Relaxed point defects in MgGa2SiN4 (Pmn21)

Each is one defect in a periodic cell, named by the atoms that it adds and removes. Nearby atoms may have rearranged, and its site needn't be the most stable one. Unless it was free, the lattice is the bulk crystal's, which may come from another functional.

One N vacancy (Ga16Mg8N31Si8, charge +3), loosely relaxed in r2SCAN:
63
Lattice="6.4035 5.387 -5.0908 6.4035 -5.387 -5.0908 -6.4035 5.387 -5.0908" pbc="T T T"
N 4.955 3.605 -13.335
N 7.85 3.605 -13.335
Si 6.402 3.988 -12.604
N 6.402 4.336 -10.968
N 1.785 1.774 -10.768
N 4.627 1.762 -10.774
N 8.177 1.762 -10.774
N 1.78 7.143 -10.782
N 3.201 4.656 -10.659
Mg 6.402 0.859 -10.211
Si 3.199 0.954 -10.178
Si 9.606 0.954 -10.179
Ga 1.605 3.619 -10.199
Ga 4.745 3.595 -10.154
Ga 8.059 3.595 -10.154
Si 3.185 6.329 -10.17
Ga 1.619 8.981 -10.209
N 3.22 1.041 -8.427
N 9.585 1.04 -8.428
N 3.213 6.456 -8.438
N 4.974 -1.756 -8.221
N 7.831 -1.756 -8.22
N 4.975 3.609 -8.232
N 7.829 3.61 -8.232
N -1.431 3.651 -8.242
N 1.43 3.652 -8.242
N 6.403 0.713 -8.129
N -0.001 6.112 -8.114
Mg 3.207 -0.864 -7.651
Mg 9.598 -0.864 -7.651
Mg 3.247 4.576 -7.668
Si 6.402 -0.961 -7.616
Ga 4.861 1.763 -7.627
Ga 7.944 1.762 -7.627
Si 0 4.435 -7.6
Si 6.402 4.4 -7.633
Ga -1.623 7.087 -7.617
Ga 1.62 7.087 -7.618
Ga -1.928 2.012 -7.523
Ga 1.925 2.012 -7.523
N 6.402 -1.057 -5.877
N -0.001 4.327 -5.874
N 6.402 4.286 -5.883
N 4.616 -3.613 -5.678
N -1.767 1.762 -5.674
N 1.765 1.763 -5.674
N 4.621 1.756 -5.691
Mg 6.402 -4.512 -5.559
N 3.2 -0.73 -5.568
N -3.205 4.657 -5.568
N 3.203 4.656 -5.568
Ga 4.796 -1.768 -5.108
Mg -0.001 0.871 -5.075
Si 3.216 0.942 -5.078
Mg 6.402 0.859 -5.123
Ga -1.603 3.642 -5.055
Ga 1.6 3.642 -5.055
Ga 4.782 3.594 -5.118
N 3.188 1.069 -3.346
N -0.001 0.728 -2.965
Mg 3.154 -0.812 -2.577
Ga -1.611 1.808 -2.555
Ga 1.608 1.808 -2.554

One N vacancy (Ga16Mg8N31Si8, charge -3), loosely relaxed in r2SCAN:
63
Lattice="6.4035 5.387 -5.0908 6.4035 -5.387 -5.0908 -6.4035 5.387 -5.0908" pbc="T T T"
N 4.994 3.584 -13.299
N 7.812 3.584 -13.299
Si 6.403 4.411 -12.693
N 6.403 4.34 -10.95
N 1.753 1.757 -10.783
N 4.607 1.762 -10.749
N 8.199 1.761 -10.748
N 3.263 4.701 -10.711
N 1.766 7.135 -10.747
Mg 6.402 0.672 -10.256
Ga 1.626 3.631 -10.273
Si 3.162 0.954 -10.156
Si 9.645 0.954 -10.155
Ga 4.788 3.607 -10.169
Ga 8.019 3.607 -10.169
Si 3.235 6.376 -10.171
Ga 1.591 8.981 -10.159
Mg 0 6.209 -10.128
N 3.192 1.064 -8.412
N 9.615 1.064 -8.411
N -1.458 3.608 -8.364
N 1.458 3.608 -8.366
N 3.201 6.418 -8.423
N 4.971 3.618 -8.221
N 7.836 3.618 -8.22
N 4.946 -1.779 -8.144
N 7.861 -1.778 -8.145
N 0 0.701 -8.108
N 6.403 0.746 -8.11
N 0 6.055 -7.995
Si 6.403 -0.967 -7.657
Mg 3.189 -0.867 -7.712
Mg 9.618 -0.867 -7.711
Ga -1.577 1.828 -7.615
Ga 1.577 1.828 -7.615
Ga 4.819 1.76 -7.622
Ga 7.988 1.76 -7.622
Si 6.404 4.415 -7.622
Mg -3.165 4.505 -7.63
Mg 3.165 4.505 -7.631
Ga -1.594 7.12 -7.596
Ga 1.594 7.121 -7.596
Si 0.002 4.264 -7.527
N 6.403 -1.011 -5.903
N 6.403 4.309 -5.886
N 4.65 -3.63 -5.691
N 4.637 1.748 -5.657
N -1.77 1.831 -5.669
N 1.77 1.831 -5.669
N 3.14 -0.686 -5.621
N -3.347 4.689 -5.553
N 3.345 4.689 -5.552
Ga 4.777 -1.756 -5.18
Ga -1.45 3.858 -5.206
Ga 1.449 3.856 -5.207
Mg 6.403 -4.536 -5.113
Mg 0 0.92 -5.138
Si 3.168 0.988 -5.081
Ga 4.811 3.595 -5.069
N 3.202 1.03 -3.333
N 0 0.704 -3.043
Ga -1.59 1.777 -2.548
Ga 1.59 1.777 -2.549

One N vacancy (Ga16Mg8N31Si8, charge +1), loosely relaxed in r2SCAN:
63
Lattice="6.4035 5.387 -5.0908 6.4035 -5.387 -5.0908 -6.4035 5.387 -5.0908" pbc="T T T"
N 4.976 3.62 -13.321
N 7.831 3.62 -13.32
Si 6.403 4.422 -12.715
N 6.403 4.326 -10.973
N 1.779 1.765 -10.775
N 4.635 1.759 -10.767
N 8.172 1.759 -10.767
N 1.777 7.149 -10.769
N 3.212 4.668 -10.66
Mg 6.403 0.892 -10.208
Si 3.206 0.965 -10.164
Si 9.6 0.965 -10.164
Ga 1.623 3.612 -10.197
Ga 4.799 3.612 -10.167
Ga 8.008 3.611 -10.167
Si 3.207 6.357 -10.165
Ga 1.615 8.993 -10.174
N 3.201 1.058 -8.424
N 9.605 1.058 -8.424
N 3.206 6.447 -8.424
N 4.984 -1.759 -8.235
N 7.823 -1.759 -8.235
N -1.432 3.612 -8.214
N 1.432 3.612 -8.214
N 4.978 3.623 -8.223
N 7.829 3.622 -8.223
N 0 0.719 -8.124
N 6.403 0.73 -8.129
N 0 6.109 -8.043
Mg 3.201 -0.86 -7.674
Mg 9.606 -0.86 -7.674
Si 0 4.416 -7.722
Mg 3.212 4.529 -7.672
Si 6.403 -0.947 -7.62
Ga -1.588 1.751 -7.636
Ga 1.588 1.751 -7.636
Ga 4.812 1.781 -7.628
Ga 7.995 1.78 -7.627
Si 6.404 4.427 -7.62
Ga -1.616 7.179 -7.617
Ga 1.616 7.179 -7.617
N 6.403 -1.046 -5.875
N 6.403 4.332 -5.875
N 4.624 -3.622 -5.685
N -1.758 1.777 -5.689
N 1.758 1.777 -5.689
N 4.626 1.762 -5.678
N 3.191 -0.719 -5.57
N -3.179 4.665 -5.578
N 3.178 4.664 -5.577
Mg 6.403 -4.526 -5.129
Ga 4.781 -1.775 -5.106
Mg 0 0.847 -5.116
Mg 6.403 0.873 -5.111
Si 3.196 0.97 -5.074
Ga -1.592 3.614 -5.09
Ga 1.593 3.614 -5.09
Ga 4.789 3.606 -5.084
N 3.197 1.06 -3.333
N 0 0.726 -3.023
Mg 3.192 -0.858 -2.582
Ga -1.584 1.774 -2.543
Ga 1.584 1.774 -2.543

One N vacancy (Ga16Mg8N31Si8, charge -1), loosely relaxed in r2SCAN:
63
Lattice="6.4035 5.387 -5.0908 6.4035 -5.387 -5.0908 -6.4035 5.387 -5.0908" pbc="T T T"
N 4.988 3.605 -13.294
N 7.824 3.6 -13.316
Si 6.409 4.418 -12.701
Mg 3.233 4.523 -12.718
N 6.399 4.335 -10.958
N 8.208 1.775 -10.776
N 1.776 7.134 -10.772
N 4.655 1.731 -10.734
N 1.772 1.767 -10.732
N 3.207 4.648 -10.611
Mg 6.481 0.754 -10.226
Si 9.64 0.953 -10.193
Ga 8.023 3.619 -10.187
Mg -0.005 6.233 -10.167
Si 3.216 6.354 -10.167
Ga 1.625 8.983 -10.171
Si 3.196 0.965 -10.137
Ga 1.566 3.618 -10.149
Ga 4.806 3.591 -10.145
N 9.599 1.028 -8.442
N 3.194 1.092 -8.399
N -1.549 3.568 -8.389
N 3.2 6.442 -8.43
N 5.039 -1.749 -8.343
N 1.31 3.632 -8.154
N 4.97 3.625 -8.203
N 7.826 3.618 -8.236
N 7.907 -1.776 -8.091
N 0.005 0.712 -8.117
N 6.408 0.738 -8.112
N -0.032 6.081 -8.02
Mg 3.228 -0.867 -7.764
Ga -1.608 1.758 -7.672
Si 6.447 -0.961 -7.643
Ga 1.576 1.793 -7.578
Ga 4.824 1.774 -7.607
Ga 7.996 1.769 -7.642
Si -0.221 4.361 -7.599
Si 6.405 4.424 -7.617
Mg 3.156 4.513 -7.644
Ga 1.592 7.146 -7.616
Ga -1.613 7.156 -7.594
N 6.382 -1.034 -5.891
N 6.433 4.321 -5.878
N 4.641 -3.614 -5.747
N 3.155 -0.679 -5.652
N -1.762 1.759 -5.718
N 4.64 1.762 -5.654
N 1.765 1.842 -5.642
N 3.319 4.678 -5.577
N -3.228 4.677 -5.541
Ga -1.449 3.695 -5.341
Ga 4.738 -1.763 -5.198
Mg 6.398 -4.528 -5.129
Mg 0.018 0.884 -5.12
Si 3.178 0.995 -5.079
Ga 4.819 3.607 -5.068
Ga 1.553 3.812 -5.022
N 3.201 1.034 -3.325
N 0.016 0.72 -3.027
Mg 3.182 -0.869 -2.558
Ga -1.574 1.797 -2.605
Ga 1.605 1.776 -2.511

One N vacancy (Ga16Mg8N31Si8, charge +2, atomic moments summing to 0.5 μB), relaxed in r2SCAN:
63
Lattice="6.4035 5.387 -5.0908 6.4035 -5.387 -5.0908 -6.4035 5.387 -5.0908" pbc="T T T"
N 4.96 3.615 -13.33
N 7.845 3.615 -13.331
Si 6.402 4.168 -12.648
N 6.402 4.335 -10.965
N 1.782 1.77 -10.768
N 4.627 1.765 -10.773
N 8.177 1.765 -10.773
N 1.779 7.147 -10.777
N 3.201 4.658 -10.662
Mg 6.402 0.861 -10.208
Si 3.2 0.955 -10.175
Si 9.604 0.955 -10.175
Ga 1.607 3.618 -10.192
Ga 4.76 3.601 -10.16
Ga 8.044 3.601 -10.161
Si 3.192 6.335 -10.171
Ga 1.619 8.986 -10.2
N 3.207 1.049 -8.427
N 9.598 1.049 -8.427
N 3.208 6.449 -8.432
N 4.975 -1.762 -8.227
N 7.83 -1.762 -8.226
N -1.424 3.642 -8.239
N 1.423 3.643 -8.239
N 4.976 3.617 -8.23
N 7.829 3.617 -8.23
N 6.403 0.721 -8.12
N -0.001 6.119 -8.119
Mg 3.21 -0.861 -7.66
Mg 9.594 -0.861 -7.66
Mg 3.224 4.544 -7.666
Si 6.402 -0.962 -7.62
Ga 4.836 1.773 -7.625
Ga 7.969 1.773 -7.625
Ga -1.752 1.899 -7.576
Ga 1.75 1.9 -7.576
Si -0.001 4.439 -7.61
Si 6.402 4.411 -7.627
Ga -1.611 7.115 -7.621
Ga 1.609 7.115 -7.621
N 6.402 -1.059 -5.88
N -0.001 4.331 -5.878
N 6.402 4.302 -5.878
N 4.619 -3.617 -5.678
N -1.765 1.759 -5.676
N 1.763 1.759 -5.676
N 4.622 1.76 -5.686
N 3.2 -0.73 -5.571
N -3.203 4.657 -5.569
N 3.201 4.657 -5.569
Mg 6.402 -4.514 -5.391
Ga 4.793 -1.769 -5.101
Mg -0.001 0.867 -5.08
Si 3.209 0.948 -5.08
Mg 6.402 0.861 -5.129
Ga -1.606 3.627 -5.071
Ga 1.603 3.627 -5.07
Ga 4.782 3.599 -5.109
N 3.193 1.061 -3.342
N -0.001 0.727 -2.982
Mg 3.177 -0.843 -2.576
Ga -1.602 1.794 -2.548
Ga 1.599 1.794 -2.548

One N vacancy (Ga16Mg8N31Si8, charge -2, atomic moments summing to 0.6 μB), loosely relaxed in r2SCAN:
63
Lattice="6.4035 5.387 -5.0908 6.4035 -5.387 -5.0908 -6.4035 5.387 -5.0908" pbc="T T T"
N 4.991 3.596 -13.296
N 7.816 3.591 -13.303
Si 6.406 4.416 -12.695
N 6.403 4.342 -10.953
N 1.761 1.77 -10.764
N 8.199 1.76 -10.757
N 1.768 7.134 -10.761
N 4.625 1.748 -10.745
N 3.235 4.677 -10.666
Mg 6.429 0.681 -10.261
Si 3.172 0.96 -10.152
Si 9.644 0.953 -10.172
Ga 1.598 3.626 -10.207
Ga 4.797 3.599 -10.161
Ga 8.019 3.607 -10.177
Si 3.225 6.368 -10.17
Ga 1.595 8.981 -10.162
Mg -0.002 6.219 -10.147
N 9.609 1.048 -8.424
N 3.196 1.074 -8.409
N -1.484 3.591 -8.353
N 3.199 6.431 -8.427
N 1.394 3.616 -8.264
N 4.986 -1.768 -8.236
N 4.973 3.62 -8.216
N 7.834 3.619 -8.228
N 7.878 -1.774 -8.14
N 0.003 0.708 -8.111
N 6.407 0.736 -8.121
N -0.013 6.073 -8.011
Mg 3.207 -0.869 -7.732
Mg 9.623 -0.866 -7.672
Si 6.421 -0.966 -7.65
Ga -1.593 1.792 -7.639
Ga 1.585 1.804 -7.605
Ga 4.825 1.765 -7.622
Ga 7.989 1.764 -7.636
Si 6.405 4.42 -7.621
Mg -3.189 4.512 -7.637
Mg 3.168 4.51 -7.64
Ga -1.603 7.139 -7.595
Ga 1.594 7.134 -7.601
Si -0.089 4.327 -7.537
N 6.395 -1.023 -5.898
N 6.414 4.315 -5.884
N 4.646 -3.616 -5.71
N -1.769 1.806 -5.69
N 1.771 1.829 -5.664
N 4.641 1.751 -5.661
N 3.154 -0.691 -5.628
N 3.349 4.687 -5.568
N -3.321 4.687 -5.547
Ga -1.489 3.795 -5.261
Ga 4.766 -1.758 -5.17
Mg 6.402 -4.532 -5.123
Mg 0.007 0.908 -5.126
Si 3.177 0.988 -5.082
Ga 4.819 3.598 -5.069
Ga 1.525 3.832 -5.129
N 3.202 1.034 -3.331
N 0.006 0.714 -3.032
Ga -1.586 1.787 -2.567
Ga 1.596 1.781 -2.536

One Mg vacancy (Ga16Mg7N32Si8, charge -2), relaxed in r2SCAN:
63
Lattice="6.4035 5.387 -5.0908 6.4035 -5.387 -5.0908 -6.4035 5.387 -5.0908" pbc="T T T"
N 4.978 3.627 -13.314
N 7.828 3.627 -13.314
Si 6.403 4.441 -12.7
N 6.403 4.273 -10.956
N 4.661 1.741 -10.77
N 8.145 1.74 -10.77
N 1.861 1.81 -10.809
N 1.781 7.158 -10.759
N 3.201 4.667 -10.663
Mg 6.403 0.847 -10.198
Si 3.196 0.969 -10.183
Si 9.61 0.969 -10.183
Ga 1.592 3.569 -10.189
Ga 4.784 3.592 -10.179
Ga 8.022 3.592 -10.179
Si 3.204 6.352 -10.166
Ga 1.578 9.053 -10.18
N 3.21 1.05 -8.43
N 9.596 1.05 -8.43
N 3.207 6.443 -8.423
N 4.983 -1.77 -8.231
N 7.823 -1.77 -8.231
N -1.428 3.628 -8.233
N 1.428 3.628 -8.233
N 4.966 3.617 -8.244
N 7.84 3.617 -8.244
N 6.403 0.73 -8.105
N 0 6.11 -8.125
N -0.001 0.73 -7.929
Mg 3.207 -0.868 -7.666
Mg 9.599 -0.868 -7.666
Ga -1.571 1.76 -7.674
Ga 1.57 1.76 -7.674
Mg 3.202 4.526 -7.674
Si 6.403 -0.962 -7.623
Ga 4.806 1.787 -7.612
Ga 8.001 1.787 -7.613
Si 0 4.423 -7.631
Si 6.403 4.422 -7.622
Ga -1.595 7.167 -7.629
Ga 1.595 7.167 -7.63
N 6.403 -1.038 -5.883
N 6.403 4.202 -5.942
N -0.001 4.326 -5.885
N 4.543 -3.578 -5.718
N -1.791 1.774 -5.693
N 1.79 1.774 -5.693
N 4.621 1.771 -5.668
N 3.201 -0.72 -5.572
N -3.196 4.661 -5.575
N 3.194 4.662 -5.575
Mg -0.001 0.846 -5.213
Ga 4.811 -1.818 -5.099
Mg 6.403 0.88 -5.131
Si 3.198 0.965 -5.075
Ga -1.618 3.599 -5.087
Ga 1.616 3.599 -5.087
Ga 4.824 3.667 -5.089
N 3.196 1.056 -3.332
N 0 0.705 -3.091
Mg 3.2 -0.862 -2.583
Ga -1.556 1.748 -2.497
Ga 1.555 1.748 -2.497

One Mg vacancy (Ga16Mg7N32Si8, charge -1, atomic moments summing to 0.7 μB), loosely relaxed in r2SCAN:
63
Lattice="6.4035 5.387 -5.0908 6.4035 -5.387 -5.0908 -6.4035 5.387 -5.0908" pbc="T T T"
N 4.977 3.624 -13.315
N 7.829 3.624 -13.315
Si 6.403 4.435 -12.702
N 6.403 4.266 -10.956
N 1.902 1.838 -10.838
N 4.634 1.753 -10.779
N 8.17 1.752 -10.779
N 1.777 7.156 -10.761
N 3.201 4.666 -10.662
Si 3.211 0.94 -10.16
Mg 6.403 0.85 -10.204
Si 9.595 0.942 -10.161
Ga 1.593 3.602 -10.173
Ga 4.785 3.602 -10.172
Ga 8.021 3.601 -10.172
Si 3.2 6.354 -10.167
Ga 1.572 9.045 -10.177
N 3.205 1.046 -8.424
N 9.601 1.046 -8.425
N 3.205 6.436 -8.423
N 4.982 -1.77 -8.23
N 7.824 -1.77 -8.23
N -1.427 3.622 -8.23
N 1.426 3.623 -8.229
N 4.967 3.617 -8.241
N 7.839 3.617 -8.241
N 6.403 0.727 -8.112
N 0 6.111 -8.12
N 0 0.727 -7.932
Mg 3.203 -0.873 -7.664
Mg 9.603 -0.873 -7.664
Ga -1.569 1.758 -7.659
Ga 1.568 1.758 -7.659
Mg 3.203 4.52 -7.669
Si 6.403 -0.962 -7.624
Ga 4.809 1.786 -7.612
Ga 7.997 1.786 -7.613
Si -0.001 4.423 -7.626
Si 6.403 4.418 -7.619
Ga -1.595 7.167 -7.643
Ga 1.594 7.167 -7.642
N 6.403 -1.044 -5.881
N 6.403 4.226 -5.933
N -0.001 4.327 -5.882
N 4.504 -3.551 -5.746
N -1.791 1.771 -5.687
N 1.79 1.772 -5.686
N 4.625 1.77 -5.671
N 3.201 -0.721 -5.571
N -3.2 4.656 -5.571
N 3.199 4.657 -5.571
Mg -0.001 0.841 -5.22
Ga 4.81 -1.786 -5.082
Mg 6.403 0.882 -5.129
Si 3.203 0.966 -5.076
Ga -1.616 3.597 -5.086
Ga 1.615 3.598 -5.086
Ga 4.83 3.659 -5.086
N 3.198 1.049 -3.332
N 0 0.705 -3.086
Mg 3.2 -0.868 -2.578
Ga -1.557 1.749 -2.541
Ga 1.557 1.749 -2.543

One Ga vacancy (Ga15Mg8N32Si8, charge -3), loosely relaxed in r2SCAN:
63
Lattice="6.4035 5.387 -5.0908 6.4035 -5.387 -5.0908 -6.4035 5.387 -5.0908" pbc="T T T"
N 4.94 3.563 -13.323
N 7.804 3.61 -13.321
Si 6.351 4.428 -12.734
N 6.399 4.294 -10.978
N 1.802 1.764 -10.808
N 4.649 1.772 -10.786
N 8.187 1.76 -10.782
N 1.775 7.147 -10.762
N 3.222 4.67 -10.69
Mg 6.4 0.862 -10.2
Si 9.617 0.962 -10.168
Ga 4.79 3.603 -10.172
Ga 8.015 3.614 -10.184
Si 3.214 6.342 -10.167
Ga 1.613 9.006 -10.169
Mg 0.058 0.891 -10.119
Si 3.226 0.962 -10.138
Ga 1.618 3.582 -10.113
N 3.319 1.009 -8.477
N 9.586 1.086 -8.431
N 3.215 6.444 -8.424
N 1.446 3.802 -8.276
N 4.962 -1.751 -8.217
N 7.829 -1.739 -8.232
N -1.42 3.627 -8.231
N 4.985 3.631 -8.221
N 7.823 3.626 -8.229
N -0.162 0.629 -8.145
N 6.424 0.736 -8.103
N -0.028 6.146 -8.107
Mg 3.125 -0.759 -7.652
Mg 9.609 -0.848 -7.691
Mg 3.182 4.477 -7.662
Si 6.406 -0.954 -7.623
Ga -1.543 1.767 -7.644
Ga 4.763 1.765 -7.632
Ga 7.989 1.779 -7.624
Si 0.039 4.429 -7.65
Si 6.399 4.446 -7.629
Ga -1.601 7.145 -7.614
Ga 1.581 7.15 -7.646
N 6.402 -1.066 -5.888
N 6.408 4.349 -5.883
N -0.009 4.354 -5.886
N 4.643 -3.626 -5.686
N -1.782 1.781 -5.681
N 4.644 1.751 -5.667
N 3.205 -0.731 -5.553
N -3.21 4.647 -5.6
N 3.216 4.669 -5.563
N 1.778 1.757 -5.499
Mg 0.041 0.877 -5.261
Ga 4.797 -1.777 -5.084
Mg 6.408 0.837 -5.105
Si 3.179 0.978 -5.052
Ga -1.613 3.626 -5.08
Ga 1.608 3.562 -5.141
Ga 4.798 3.601 -5.08
N 3.233 1.001 -3.292
N -0.007 0.727 -3.062
Mg 3.212 -0.888 -2.577
Ga 1.605 1.779 -2.589
Ga -1.578 1.782 -2.548

One Ga vacancy (Ga15Mg8N32Si8, charge -2, atomic moments summing to 0.7 μB), loosely relaxed in r2SCAN:
63
Lattice="6.4035 5.387 -5.0908 6.4035 -5.387 -5.0908 -6.4035 5.387 -5.0908" pbc="T T T"
N 4.963 3.545 -13.325
N 7.81 3.618 -13.326
Si 6.36 4.437 -12.738
N 6.401 4.301 -10.983
N 1.794 1.754 -10.804
N 4.653 1.765 -10.802
N 8.181 1.76 -10.778
N 1.776 7.145 -10.761
N 3.219 4.663 -10.677
Mg 6.402 0.863 -10.189
Si 9.612 0.964 -10.162
Ga 1.623 3.574 -10.192
Ga 4.803 3.596 -10.178
Ga 8.013 3.618 -10.186
Si 3.21 6.343 -10.162
Ga 1.614 9.006 -10.175
Mg 0.039 0.874 -10.127
Si 3.23 0.965 -10.143
N 3.32 1.041 -8.481
N 9.575 1.076 -8.426
N 3.208 6.429 -8.416
N 1.444 3.868 -8.309
N 4.957 -1.748 -8.212
N 7.833 -1.741 -8.205
N -0.185 0.633 -8.157
N -1.422 3.606 -8.231
N 4.996 3.625 -8.23
N 7.829 3.623 -8.232
N 6.423 0.732 -8.097
N 0.006 6.112 -8.122
Mg 9.625 -0.855 -7.689
Mg 3.125 -0.744 -7.657
Si 6.402 -0.953 -7.616
Ga -1.564 1.742 -7.638
Ga 4.776 1.767 -7.636
Ga 7.987 1.777 -7.625
Si -0.023 4.429 -7.608
Si 6.407 4.443 -7.631
Mg 3.233 4.485 -7.637
Ga -1.595 7.134 -7.626
Ga 1.596 7.172 -7.636
N 6.396 -1.06 -5.876
N -0.006 4.34 -5.869
N 6.409 4.34 -5.887
N 4.636 -3.624 -5.686
N -1.787 1.776 -5.676
N 4.638 1.757 -5.674
N 3.201 -0.722 -5.555
N -3.205 4.653 -5.596
N 3.211 4.669 -5.557
N 1.775 1.781 -5.495
Mg 0.037 0.877 -5.26
Ga 4.783 -1.779 -5.091
Mg 6.401 0.855 -5.125
Si 3.182 0.981 -5.059
Ga -1.624 3.616 -5.069
Ga 1.614 3.578 -5.095
Ga 4.801 3.602 -5.081
N 3.237 1 -3.3
N -0.004 0.726 -3.061
Mg 3.207 -0.893 -2.576
Ga 1.602 1.77 -2.591
Ga -1.577 1.78 -2.546

One Si vacancy (Ga16Mg8N32Si7, charge -4), relaxed in r2SCAN:
63
Lattice="6.4035 5.387 -5.0908 6.4035 -5.387 -5.0908 -6.4035 5.387 -5.0908" pbc="T T T"
N 4.953 3.699 -13.318
N 7.853 3.699 -13.317
Si 6.402 4.447 -12.714
N 6.403 4.319 -10.964
N 1.764 1.707 -10.794
N 4.591 1.792 -10.767
N 8.214 1.792 -10.767
N 1.772 7.154 -10.788
N 3.204 4.681 -10.697
Mg 6.403 0.838 -10.344
Mg -0.001 0.869 -10.169
Si 3.199 0.938 -10.161
Si 9.606 0.938 -10.161
Ga 4.761 3.623 -10.168
Ga 8.044 3.623 -10.168
Si 3.199 6.347 -10.178
Ga 1.613 8.993 -10.166
Ga 1.601 3.586 -10.116
Mg -0.001 6.194 -10.123
N 3.241 0.979 -8.427
N 9.564 0.979 -8.427
N 3.198 6.46 -8.437
N -1.659 3.517 -8.301
N 1.658 3.517 -8.301
N 4.96 -1.793 -8.189
N 7.845 -1.794 -8.189
N 4.982 3.636 -8.221
N 7.825 3.636 -8.221
N -0.001 6.384 -8.166
N -0.001 0.731 -8.09
N 6.402 0.735 -8.127
Mg 3.221 -0.878 -7.66
Mg 9.584 -0.878 -7.661
Mg -3.157 4.54 -7.658
Mg 3.156 4.54 -7.659
Si 6.403 -0.972 -7.643
Ga -1.605 1.826 -7.65
Ga 1.604 1.827 -7.649
Ga 4.808 1.77 -7.648
Ga 7.996 1.77 -7.648
Si 6.403 4.43 -7.627
Ga -1.552 7.179 -7.646
Ga 1.551 7.179 -7.646
N 6.403 -1.07 -5.896
N 6.402 4.339 -5.881
N 4.637 -3.68 -5.703
N -1.785 1.744 -5.68
N 1.782 1.743 -5.68
N 4.629 1.766 -5.697
N -0.001 4.345 -5.673
N 3.197 -0.706 -5.605
N -3.211 4.646 -5.572
N 3.208 4.645 -5.573
Mg -0.001 0.883 -5.166
Si 3.203 0.96 -5.088
Ga -1.559 3.619 -5.113
Ga 1.557 3.619 -5.114
Ga 4.788 3.606 -5.076
Ga 4.801 -1.801 -5.026
N 3.204 1.072 -3.346
N -0.001 0.715 -3.057
Ga -1.596 1.766 -2.541
Ga 1.595 1.765 -2.541

One Si vacancy (Ga16Mg8N32Si7, charge -3, atomic moments summing to 0.7 μB), loosely relaxed in r2SCAN:
63
Lattice="6.4035 5.387 -5.0908 6.4035 -5.387 -5.0908 -6.4035 5.387 -5.0908" pbc="T T T"
N 4.949 3.699 -13.322
N 7.856 3.699 -13.322
Si 6.403 4.443 -12.72
N 6.402 4.316 -10.969
N 1.762 1.725 -10.791
N 4.584 1.795 -10.77
N 8.221 1.795 -10.77
N 1.763 7.148 -10.787
N 3.193 4.675 -10.685
Mg 6.403 0.894 -10.398
Mg -0.001 0.868 -10.178
Si 3.195 0.947 -10.162
Si 9.611 0.947 -10.162
Ga 4.762 3.624 -10.169
Ga 8.043 3.624 -10.17
Si 3.191 6.343 -10.177
Ga 1.605 8.993 -10.17
Ga 1.59 3.593 -10.091
Mg -0.001 6.191 -10.081
N 3.24 0.982 -8.429
N 9.565 0.979 -8.43
N 3.202 6.468 -8.437
N -1.65 3.517 -8.261
N 1.642 3.52 -8.258
N 4.975 -1.783 -8.231
N 7.832 -1.783 -8.229
N 6.403 0.727 -8.165
N 4.982 3.634 -8.224
N 7.823 3.634 -8.224
N 0 0.727 -8.097
N 0 6.357 -8.101
Mg 3.225 -0.876 -7.657
Mg 9.581 -0.877 -7.655
Ga -1.607 1.803 -7.655
Ga 1.604 1.803 -7.654
Ga 4.813 1.769 -7.653
Ga 7.992 1.768 -7.653
Mg 3.171 4.546 -7.669
Si 6.403 -0.96 -7.642
Si 6.403 4.43 -7.629
Ga -1.562 7.19 -7.647
Ga 1.561 7.19 -7.647
N 6.402 -1.065 -5.898
N 6.403 4.34 -5.884
N 4.639 -3.663 -5.7
N -1.784 1.735 -5.684
N 1.782 1.734 -5.683
N 4.639 1.761 -5.696
N 3.208 -0.711 -5.596
N 0.001 4.327 -5.622
N -3.216 4.653 -5.584
N 3.215 4.652 -5.584
Mg -0.001 0.865 -5.157
Si 3.211 0.956 -5.087
Ga -1.635 3.585 -5.127
Ga 1.635 3.585 -5.125
Ga 4.797 3.605 -5.079
Ga 4.81 -1.794 -5.002
N 3.2 1.081 -3.347
N -0.001 0.719 -3.053
Mg 3.23 -0.841 -2.578
Ga -1.592 1.771 -2.541
Ga 1.59 1.771 -2.54

One interstitial N atom (Ga16Mg8N33Si8, charge +1, atomic moments summing to 1.5 μB), loosely relaxed in r2SCAN:
65
Lattice="6.4035 5.387 -5.0908 6.4035 -5.387 -5.0908 -6.4035 5.387 -5.0908" pbc="T T T"
N 5.019 3.679 -13.305
Si 6.191 4.677 -12.563
N 6.326 4.428 -10.875
N 1.786 7.084 -10.864
N 1.768 1.782 -10.763
N 4.637 1.791 -10.769
N 8.175 1.789 -10.8
N 3.201 4.648 -10.699
Ga 1.703 8.954 -10.509
Mg 6.392 0.871 -10.222
Si 3.202 0.992 -10.178
Si 9.616 0.982 -10.179
Ga 1.608 3.627 -10.181
Ga 8 3.659 -10.201
Si 3.212 6.318 -10.195
Ga 4.753 3.621 -10.134
N 1.738 8.589 -8.568
N 3.209 1.111 -8.433
N 9.595 1.073 -8.449
N 3.269 6.322 -8.444
N 4.984 -1.762 -8.237
N 7.828 -1.75 -8.239
N 1.423 3.649 -8.233
N 4.997 3.63 -8.211
N 7.836 3.637 -8.233
N -1.444 3.679 -8.238
N 6.381 0.721 -8.143
N -0.106 0.882 -8.081
N -0.007 6.113 -8.126
N 1.422 -1.165 -7.883
Mg 9.582 -0.85 -7.695
Ga 7.973 1.751 -7.705
Si 6.411 -0.958 -7.63
Mg 3.392 -0.719 -7.565
Ga 1.579 1.811 -7.627
Ga 4.835 1.808 -7.628
Ga -1.678 1.884 -7.613
Si -0.01 4.427 -7.622
Mg 3.231 4.451 -7.641
Si 6.411 4.457 -7.633
Ga 1.665 6.886 -7.607
Ga -1.564 7.21 -7.61
N 6.4 -1.046 -5.889
N 0.003 4.341 -5.883
N 6.434 4.354 -5.879
N 4.627 -3.603 -5.694
N -1.797 1.801 -5.673
N 1.784 1.788 -5.686
N 4.646 1.795 -5.677
N -3.175 4.706 -5.632
N 3.218 4.679 -5.562
N 3.217 -0.686 -5.513
Mg 6.4 -4.498 -5.107
Ga 4.805 -1.768 -5.081
Mg 6.409 0.868 -5.137
Mg -0.006 0.961 -5.066
Si 3.213 1.015 -5.059
Ga -1.618 3.642 -5.088
Ga 1.619 3.632 -5.089
Ga 4.824 3.638 -5.081
N 3.223 1.144 -3.327
N 0.016 0.753 -3.007
Mg 3.213 -0.783 -2.659
Ga -1.588 1.778 -2.544
Ga 1.597 1.807 -2.522
